Relaxed point defects in Sc5SbTe5 (C2/m)

Each is one defect in a periodic cell, named by the atoms that it adds and removes. Nearby atoms may have rearranged, and its site needn't be the most stable one. Unless it was free, the lattice is the bulk crystal's, which may come from another functional.

One interstitial C atom (CSb6Sc30Te30), relaxed in r2SCAN+rVV10 with the lattice free:
67
Lattice="-13.0336 -0.018 0.011 9.1161 -8.7735 -7.8345 -9.1405 -8.8544 7.8973" pbc="T T T"
Sc 0.015 -8.814 -6.52
Te 6.514 -8.842 -6.458
Te -2.69 -8.858 -5.265
Te 3.882 -11.771 -5.159
Sc 3.859 -8.828 -5.223
Sc -2.664 -5.956 -5.237
Te 3.881 -5.895 -5.182
Te -5.238 -11.817 -3.862
Te 1.302 -8.821 -3.941
Te -5.209 -5.897 -3.892
Sc -1.353 -8.849 -2.777
Te -7.67 -8.85 -2.655
Sc -7.758 -5.898 -2.572
Te -1.299 -5.884 -2.617
Te -7.804 -2.961 -2.598
Sc -7.799 -11.786 -2.528
Te -1.302 -11.771 -2.53
Sc -1.245 -2.944 -2.493
Sc -10.279 -8.846 -1.419
Sc -10.494 -14.732 -1.256
Sc -3.991 -11.788 -1.279
Te -10.395 -5.883 -1.296
Sc -3.951 -5.924 -1.298
Sc -10.454 -2.956 -1.278
Te -3.915 -2.975 -1.281
Te -3.933 -14.734 -1.239
Te -10.466 -11.771 -1.216
Te -3.854 -8.86 -1.209
Sb 0.131 -8.489 -0.385
Sb -6.512 -5.924 0.038
Sc -6.523 -2.992 0.043
Sb -6.527 -0.047 0.029
Sc -6.548 -14.729 0.081
Sb -0.034 -14.642 0.06
Sb -6.542 -11.798 0.07
Sc -6.535 -8.868 0.057
Sc -13.033 -5.686 0.051
Sb -13.021 -2.866 0.074
Sc -13.119 -11.567 0.256
C -13.448 -9.779 1.246
Te -9.191 -8.853 1.336
Te -2.619 -5.947 1.344
Sc -2.595 -14.794 1.4
Te -9.159 -14.738 1.387
Te -2.772 -11.91 1.399
Sc -9.082 -11.79 1.403
Sc -2.336 -8.98 1.407
Sc -9.07 -5.921 1.355
Te -9.135 -2.979 1.374
Sc -2.575 -3.008 1.36
Sc -12.015 -9.016 2.52
Sc -5.347 -11.794 2.711
Te -5.169 -8.869 2.662
Te -11.732 -5.97 2.661
Sc -5.283 -5.932 2.652
Sc -11.789 -3.024 2.674
Te -11.67 -11.922 2.801
Te -7.859 -11.8 4.022
Te -7.836 -5.931 3.97
Te -14.396 -8.774 4.142
Te -10.472 -8.871 5.229
Sc -16.956 -8.881 5.342
Te -16.957 -5.94 5.28
Sc -10.404 -5.947 5.301
Te -19.596 -8.879 6.574
Sc -13.067 -8.89 6.653
Sc -9.185 -8.815 7.855
